Relaxed crystal structures

ZnAlPS (R3m), relaxed in r2SCAN+rVV10:
{"group": "R3m", "cell": {"a": 3.836, "c": 18.718}, "sites": [["Zn", "3a", 0, 0, 0], ["Al", "3a", 0, 0, 0.4978], ["P", "3a", 0, 0, 0.1243], ["S", "3a", 0, 0, 0.6209]]}

ZnAlPS (Pmm2), relaxed in r2SCAN+rVV10:
{"group": "Pmm2", "cell": {"a": 3.855, "b": 3.839, "c": 5.362}, "sites": [["Zn", "1a", 0, 0, 0], ["S", "1b", 0, 0.5, 0.2739], ["Al", "1d", 0.5, 0.5, 0.5249], ["P", "1c", 0.5, 0, 0.7661]]}
